Relaxed structures: P42/mnm SnO2(100) on R-3m RbLaO2(10-14)

6 cells of SnO2(100) on 3 of RbLaO2(10-14), with [01-2] along [20-2-1]; the film is strained by −0.3% and −4.6% in the plane and +3.3% along its normal. The learned potential PET-MAD placed the film on the substrate, for up to three pairs of terminations. DFT then relaxed up to 6 Å on each side of the interface, with the rest of the substrate held and the rest of the film rigid, and the same atoms of each slab alone.

The interface (21 La, 138 O, 21 Rb and 48 Sn atoms), relaxed in r2SCAN+rVV10:
228
Lattice="0 7.7844 0 -11.1671 0 0 0 0 51.84" pbc="T T F"
Rb -11.164 4.903 6.684
Rb -7.441 4.903 6.684
Rb -3.719 4.903 6.684
O -9.307 7.276 6.886
O -5.585 7.276 6.886
O -1.862 7.276 6.886
La -7.446 0.943 7.001
La -3.724 0.943 7.001
La -0.002 0.943 7.001
O -9.306 2.611 7.184
O -5.584 2.611 7.184
O -1.861 2.611 7.184
O -11.164 1.218 9.326
O -7.442 1.218 9.326
O -3.72 1.218 9.326
La -9.309 2.841 9.552
La -5.586 2.841 9.552
La -1.864 2.841 9.552
Rb -9.303 6.656 9.62
Rb -5.58 6.656 9.62
Rb -1.858 6.656 9.62
O -7.444 4.396 9.831
O -3.722 4.396 9.831
O 0 4.396 9.831
O -9.306 2.97 12.043
O -5.583 2.97 12.043
O -1.861 2.97 12.043
Rb -7.445 0.664 12.281
Rb -3.722 0.664 12.281
Rb 0 0.664 12.281
La -7.445 4.557 12.281
La -3.722 4.557 12.281
La 0 4.557 12.281
O -9.306 6.144 12.519
O -5.583 6.144 12.519
O -1.861 6.144 12.519
O -7.445 4.75 14.731
O -3.722 4.75 14.731
O 0 4.75 14.731
Rb -9.306 2.445 14.969
Rb -5.583 2.445 14.969
Rb -1.861 2.445 14.969
La -9.306 6.337 14.969
La -5.583 6.337 14.969
La -1.861 6.337 14.969
O -7.445 0.139 15.207
O -3.722 0.139 15.207
O 0 0.139 15.207
O -9.306 6.53 17.418
O -5.583 6.53 17.418
O -1.861 6.53 17.418
La -7.445 0.332 17.656
La -3.722 0.332 17.656
La 0 0.332 17.656
Rb -7.445 4.224 17.656
Rb -3.722 4.224 17.656
Rb 0 4.224 17.656
O -9.306 1.919 17.894
O -5.583 1.919 17.894
O -1.861 1.919 17.894
O -11.165 0.497 20.097
O -7.441 0.494 20.112
O -3.722 0.506 20.097
Rb -5.595 5.973 20.327
Rb -1.855 6.006 20.331
La -9.309 2.064 20.397
La -5.59 2.05 20.388
La -1.847 2.052 20.378
Rb -9.294 5.992 20.396
O -11.165 3.678 20.624
O -7.439 3.639 20.682
O -3.722 3.671 20.656
O -1.843 2.315 22.737
O -5.558 2.239 22.788
O -9.348 2.277 22.76
La -3.711 3.906 22.966
La -0.019 3.913 23.004
O -5.596 5.32 22.989
O -1.878 5.4 23.032
La -7.42 3.835 23.085
O -9.257 5.311 23.156
Rb -7.42 7.716 23.22
Rb -3.726 7.772 23.254
Rb -11.166 7.758 23.425
O -0.674 3.795 25.721
O -8.172 1.221 25.774
O -2.586 1.205 25.776
O -6.412 3.854 25.786
O -4.51 6.507 25.822
O -10.216 6.583 25.935
Sn -1.179 2.184 26.849
Sn -10.495 4.811 26.849
Sn -4.959 4.823 26.825
Sn -6.77 2.183 26.869
Sn -8.656 7.4 26.899
Sn -3.035 7.37 26.899
O -6.818 0.267 27.722
O -1.23 0.278 27.734
O -10.542 2.872 27.711
O -4.948 2.874 27.665
O -8.649 5.444 27.657
O -3.089 5.436 27.678
O -2.218 2.901 28.424
O -9.648 0.309 28.497
O -4.078 0.307 28.462
O -7.803 2.894 28.451
O -5.934 5.494 28.454
O -0.353 5.485 28.455
Sn -9.536 2.178 29.349
Sn -3.946 2.175 29.323
Sn -7.662 4.759 29.326
Sn -2.082 4.757 29.328
Sn -5.806 7.359 29.346
Sn -0.221 7.353 29.348
O -5.646 1.425 30.22
O -0.062 1.415 30.236
O -9.364 4.024 30.221
O -3.783 4.012 30.218
O -7.513 6.602 30.221
O -1.929 6.6 30.222
O -8.432 1.418 30.887
O -2.848 1.415 30.873
O -6.569 4.009 30.876
O -0.985 4.005 30.875
O -10.296 6.602 30.888
O -4.712 6.603 30.884
Sn -6.739 2.172 31.785
Sn -1.156 2.172 31.785
Sn -10.462 4.767 31.785
Sn -4.878 4.767 31.785
Sn -8.601 7.362 31.785
Sn -3.017 7.362 31.785
O -6.932 0.348 32.715
O -1.348 0.348 32.715
O -10.654 2.943 32.715
O -5.071 2.943 32.715
O -8.793 5.538 32.715
O -3.209 5.538 32.715
O -9.723 0.349 33.312
O -4.139 0.349 33.312
O -7.862 2.944 33.312
O -2.278 2.944 33.312
O -6 5.538 33.312
O -0.417 5.538 33.312
Sn -9.531 2.173 34.24
Sn -3.948 2.173 34.24
Sn -7.67 4.768 34.24
Sn -2.087 4.768 34.24
Sn -5.809 7.363 34.24
Sn -0.226 7.363 34.24
O -5.619 1.404 35.167
O -0.036 1.404 35.167
O -9.342 3.999 35.167
O -3.758 3.999 35.167
O -7.481 6.594 35.167
O -1.897 6.594 35.167
O -8.411 1.403 35.768
O -2.827 1.403 35.768
O -6.55 3.998 35.768
O -0.966 3.998 35.768
O -10.272 6.593 35.768
O -4.688 6.593 35.768
Sn -6.739 2.172 36.695
Sn -1.156 2.172 36.695
Sn -10.462 4.767 36.695
Sn -4.878 4.767 36.695
Sn -8.601 7.362 36.695
Sn -3.017 7.362 36.695
O -6.932 0.348 37.624
O -1.348 0.348 37.624
O -10.654 2.943 37.624
O -5.071 2.943 37.624
O -8.793 5.538 37.624
O -3.209 5.538 37.624
O -9.723 0.349 38.221
O -4.139 0.349 38.221
O -7.862 2.944 38.221
O -2.278 2.944 38.221
O -6 5.538 38.221
O -0.417 5.538 38.221
Sn -9.531 2.173 39.15
Sn -3.948 2.173 39.15
Sn -7.67 4.768 39.15
Sn -2.087 4.768 39.15
Sn -5.809 7.363 39.15
Sn -0.226 7.363 39.15
O -5.641 1.415 40.045
O -0.057 1.415 40.045
O -9.363 4.01 40.045
O -3.78 4.01 40.045
O -7.502 6.605 40.045
O -1.919 6.605 40.045
O -8.433 1.417 40.706
O -2.849 1.417 40.706
O -6.571 4.012 40.706
O -0.988 4.012 40.706
O -10.294 6.607 40.706
O -4.71 6.607 40.706
Sn -6.732 2.169 41.598
Sn -1.148 2.169 41.598
Sn -10.454 4.764 41.598
Sn -4.871 4.764 41.598
Sn -8.593 7.359 41.598
Sn -3.01 7.359 41.598
O -6.856 0.299 42.453
O -1.272 0.299 42.453
O -10.578 2.894 42.453
O -4.994 2.894 42.453
O -8.717 5.489 42.453
O -3.133 5.489 42.453
O -9.595 0.267 43.232
O -4.011 0.267 43.232
O -7.734 2.862 43.232
O -2.15 2.862 43.232
O -5.872 5.457 43.232
O -0.289 5.457 43.232
Sn -9.573 2.205 44.071
Sn -3.989 2.205 44.071
Sn -7.712 4.8 44.071
Sn -2.128 4.8 44.071
Sn -5.851 7.395 44.071
Sn -0.267 7.395 44.071
O -11.02 1.276 45.091
O -5.436 1.276 45.091
O -9.158 3.871 45.091
O -3.575 3.871 45.091
O -7.297 6.466 45.091
O -1.714 6.466 45.091

The strained slab of P42/mnm SnO2(100) alone (96 O and 48 Sn atoms), relaxed in r2SCAN+rVV10:
144
Lattice="0 7.7844 0 -11.1671 0 0 0 0 33.6" pbc="T T F"
O -8.245 1.278 7.183
O -2.661 1.278 7.183
O -6.383 3.873 7.183
O -0.8 3.873 7.183
O -10.106 6.467 7.183
O -4.522 6.467 7.183
Sn -6.793 2.204 8.201
Sn -1.21 2.204 8.201
Sn -10.515 4.799 8.201
Sn -4.932 4.799 8.201
Sn -8.654 7.394 8.201
Sn -3.071 7.394 8.201
O -6.812 0.266 9.042
O -1.228 0.266 9.042
O -10.534 2.86 9.042
O -4.951 2.86 9.042
O -8.673 5.455 9.042
O -3.089 5.455 9.042
O -9.655 0.298 9.814
O -4.071 0.298 9.814
O -7.793 2.893 9.814
O -2.21 2.893 9.814
O -5.932 5.487 9.814
O -0.349 5.488 9.814
Sn -9.531 2.168 10.673
Sn -3.948 2.168 10.673
Sn -7.67 4.763 10.673
Sn -2.087 4.763 10.673
Sn -5.809 7.357 10.673
Sn -0.226 7.358 10.673
O -5.648 1.415 11.567
O -0.064 1.416 11.567
O -9.37 4.011 11.567
O -3.787 4.01 11.567
O -7.509 6.605 11.567
O -1.925 6.605 11.567
O -8.44 1.415 12.223
O -2.856 1.415 12.223
O -6.579 4.01 12.223
O -0.995 4.01 12.223
O -10.301 6.604 12.223
O -4.717 6.604 12.223
Sn -6.745 2.171 13.12
Sn -1.162 2.171 13.12
Sn -10.468 4.766 13.12
Sn -4.884 4.766 13.12
Sn -8.606 7.361 13.12
Sn -3.023 7.361 13.12
O -6.937 0.347 14.049
O -1.354 0.347 14.049
O -10.66 2.942 14.049
O -5.076 2.942 14.049
O -8.799 5.537 14.049
O -3.215 5.537 14.049
O -9.728 0.348 14.646
O -4.145 0.348 14.646
O -7.867 2.943 14.646
O -2.284 2.943 14.646
O -6.006 5.538 14.646
O -0.422 5.538 14.646
Sn -9.537 2.173 15.575
Sn -3.954 2.173 15.575
Sn -7.676 4.767 15.575
Sn -2.092 4.767 15.575
Sn -5.815 7.362 15.575
Sn -0.231 7.362 15.575
O -5.625 1.404 16.501
O -0.042 1.404 16.501
O -9.347 3.998 16.501
O -3.764 3.998 16.501
O -7.486 6.593 16.501
O -1.903 6.593 16.501
O -8.416 1.403 17.102
O -2.833 1.403 17.102
O -6.555 3.998 17.102
O -0.972 3.998 17.102
O -10.278 6.592 17.102
O -4.694 6.592 17.102
Sn -6.745 2.171 18.029
Sn -1.162 2.171 18.029
Sn -10.468 4.766 18.029
Sn -4.884 4.766 18.029
Sn -8.606 7.361 18.029
Sn -3.023 7.361 18.029
O -6.937 0.347 18.958
O -1.354 0.347 18.958
O -10.66 2.942 18.958
O -5.076 2.942 18.958
O -8.799 5.537 18.958
O -3.215 5.537 18.958
O -9.728 0.348 19.555
O -4.145 0.348 19.555
O -7.867 2.943 19.555
O -2.284 2.943 19.555
O -6.006 5.538 19.555
O -0.422 5.538 19.555
Sn -9.537 2.173 20.484
Sn -3.954 2.173 20.484
Sn -7.676 4.767 20.484
Sn -2.092 4.767 20.484
Sn -5.815 7.362 20.484
Sn -0.231 7.362 20.484
O -5.646 1.415 21.379
O -0.063 1.415 21.379
O -9.369 4.01 21.379
O -3.785 4.01 21.379
O -7.508 6.604 21.379
O -1.924 6.604 21.379
O -8.438 1.417 22.04
O -2.855 1.417 22.04
O -6.577 4.012 22.04
O -0.994 4.012 22.04
O -10.3 6.606 22.04
O -4.716 6.606 22.04
Sn -6.738 2.168 22.933
Sn -1.154 2.168 22.933
Sn -10.46 4.763 22.933
Sn -4.876 4.763 22.933
Sn -8.599 7.358 22.933
Sn -3.015 7.358 22.933
O -6.861 0.298 23.788
O -1.278 0.298 23.788
O -10.584 2.893 23.788
O -5 2.893 23.788
O -8.722 5.488 23.788
O -3.139 5.488 23.788
O -9.6 0.266 24.566
O -4.017 0.266 24.566
O -7.739 2.861 24.566
O -2.156 2.861 24.566
O -5.878 5.456 24.566
O -0.294 5.456 24.566
Sn -9.579 2.204 25.405
Sn -3.995 2.204 25.405
Sn -7.717 4.799 25.405
Sn -2.134 4.799 25.405
Sn -5.856 7.394 25.405
Sn -0.273 7.394 25.405
O -11.025 1.276 26.426
O -5.442 1.276 26.426
O -9.164 3.871 26.426
O -3.581 3.871 26.426
O -7.303 6.465 26.426
O -1.719 6.465 26.426
